Relaxed surfaces of CaAlTiN3 (Cc)

Miller indices refer to the conventional cell with roughly a = 10.2 Å, b = 5.8 Å, c = 5.2 Å, beta = 90.3°. A slab's termination, or an adsorbate's site, needn't be the most stable one. Unless it was free, the lattice is the bulk crystal's, which may come from another functional.

A (110) slab (6 Al, 6 Ca, 18 N and 6 Ti atoms), relaxed in r2SCAN with the first 12 atoms held:
36
Lattice="5.1839 0 0 -0.0021 5.9187 0 0 0 28.6872" pbc="T T F"
Al 0.106 1.017 12.633
N 1.961 1.345 12.621
Ca 2.544 4.956 12.685
N 5.046 5.083 12.945
N 4.553 2.117 13.965
Al 2.698 1.941 14.243
Ti 0.078 3.84 14.362
N 1.984 3.658 14.632
N 2.456 0.737 15.685
Ca 5.138 0.898 15.926
Ti 2.67 4.806 16.045
N 4.576 4.481 16.066
Ca 2.573 1.941 7.414
N 1.987 4.142 7.541
Al 0.252 3.877 7.835
N 4.907 2.137 7.876
N 4.547 5.071 8.886
Al 2.686 4.868 9.075
Ti 0.069 0.898 9.225
N 1.993 0.734 9.455
N 2.463 3.731 10.628
Ti 2.667 1.868 10.897
Ca 5.113 3.871 10.863
N 4.574 1.533 10.965
Al 0.102 3.955 17.732
N 1.953 4.269 17.741
Ca 2.532 1.962 17.79
N 5.059 2.097 18.091
N 4.549 5.035 19.106
Al 2.693 4.846 19.344
Ti 0.064 0.861 19.504
N 1.99 0.63 19.786
N 2.418 3.534 20.703
Ca 5.13 3.804 20.973
Ti 2.71 1.78 21.113
N 4.546 1.549 21.165

A (010) slab (8 Al, 8 Ca, 24 N and 8 Ti atoms), relaxed in r2SCAN:
48
Lattice="5.1839 0 0 -0.0042 10.2659 0 0 0 25.2579" pbc="T T F"
N 4.546 2.034 7.567
N 4.454 8.218 7.618
Ca 2.61 5.131 7.848
Ti 2.71 8.524 7.753
Al 2.874 1.712 8.056
N 4.972 5.137 8.23
N 2.434 10.259 8.451
Ca 0.005 10.259 8.581
Ti 0.054 3.347 8.687
Al 0.053 6.909 8.727
N 1.995 3.099 8.828
N 1.949 7.179 8.842
N 4.552 3.053 10.528
N 4.535 7.206 10.454
Al 2.688 6.89 10.589
Ti 2.669 3.367 10.665
Ca 2.556 0.006 10.887
N 5.045 10.261 11.103
N 2.45 5.144 11.256
Ca 5.13 5.16 11.513
Al 0.094 1.778 11.7
Ti 0.066 8.463 11.666
N 1.968 8.158 11.79
N 1.945 2.074 11.854
N 4.537 2.074 13.404
N 4.56 8.158 13.468
Al 2.686 1.778 13.558
Ti 2.658 8.463 13.592
Ca 2.538 5.16 13.745
N 5.042 5.144 14.002
N 2.453 10.261 14.155
Ca 5.148 0.006 14.371
Ti 0.077 3.367 14.593
N 1.96 3.053 14.73
Al 0.096 6.89 14.669
N 1.943 7.206 14.804
N 4.587 3.099 16.43
N 4.541 7.179 16.415
Al 2.645 6.909 16.531
Ti 2.646 3.347 16.571
Ca 2.597 10.259 16.677
N 5.026 10.259 16.807
N 2.38 5.137 17.028
Al 0.282 1.712 17.202
Ca 0.018 5.131 17.41
Ti 0.118 8.524 17.505
N 1.863 8.218 17.64
N 1.954 2.034 17.69

A (100) slab (4 Al, 4 Ca, 12 N and 4 Ti atoms), relaxed in r2SCAN with the first 10 atoms held:
24
Lattice="5.1839 0 0 0 5.8938 0 0 0 23.5428" pbc="T T F"
N 4.576 0.827 9.605
N 1.984 5.067 9.605
N 1.961 2.172 10.609
N 4.553 3.722 10.609
Al 0.106 2.019 10.9
Al 2.698 3.875 10.9
Ca 2.546 1.078 12.643
Ca 5.138 4.815 12.643
N 5.048 1.367 12.662
N 2.456 4.526 12.662
Ca 5.122 1.827 7.454
Ca 2.53 4.066 7.454
N 2.444 1.684 7.586
N 5.036 4.21 7.586
Ti 2.67 0.991 9.26
Ti 0.078 4.903 9.26
Ti 0.063 1.975 14.424
Ti 2.655 3.919 14.424
N 1.978 2.113 14.729
N 4.57 3.781 14.729
Al 2.733 0.803 15.717
Al 0.141 5.091 15.717
N 4.512 0.787 15.786
N 1.92 5.107 15.786

A (310) slab (8 Al, 8 Ca, 24 N and 8 Ti atoms), relaxed in r2SCAN with the first 24 atoms held:
48
Lattice="5.1839 0 0 -0.0021 10.2227 0 0 0 25.3153" pbc="T T F"
N 1.961 0.332 10.471
N 2.454 6.463 10.469
Al 0.106 0.054 10.646
Ca 5.136 6.723 10.598
Ti 0.078 3.363 10.731
N 1.984 3.34 11.056
N 4.553 1.672 11.25
Al 2.698 1.659 11.578
Ti 2.67 5.041 11.706
Ca 2.544 8.588 11.681
N 5.046 8.828 11.843
N 4.576 4.77 11.887
N 2.456 1.337 13.429
N 1.961 5.429 13.431
Ca 5.138 1.597 13.557
Al 0.106 5.151 13.605
Ti 0.078 8.46 13.691
N 1.984 8.437 14.016
N 4.553 6.769 14.209
Al 2.698 6.756 14.537
Ca 2.546 3.462 14.64
Ti 2.67 10.138 14.665
N 5.048 3.703 14.802
N 4.576 9.867 14.846
N 2.364 1.345 7.62
Ca 5.156 1.663 7.625
N 1.975 5.358 7.559
Ti 0.122 8.441 7.827
Al 0.274 5.234 7.966
N 1.884 8.397 8.164
N 4.538 6.805 8.292
Al 2.659 6.7 8.563
Ca 2.563 3.463 8.657
Ti 2.624 10.165 8.721
N 4.984 3.685 8.845
N 4.622 9.875 8.85
N 1.953 0.252 16.44
N 2.458 6.355 16.42
Ca 5.128 6.714 16.546
Ti 0.058 3.343 16.673
Al 0.068 10.142 16.657
N 2.008 3.315 16.979
N 4.565 1.637 17.104
Al 2.791 1.683 17.117
Ti 2.731 4.974 17.612
N 4.956 8.656 17.644
N 4.508 4.753 17.736
Ca 2.576 8.567 17.706
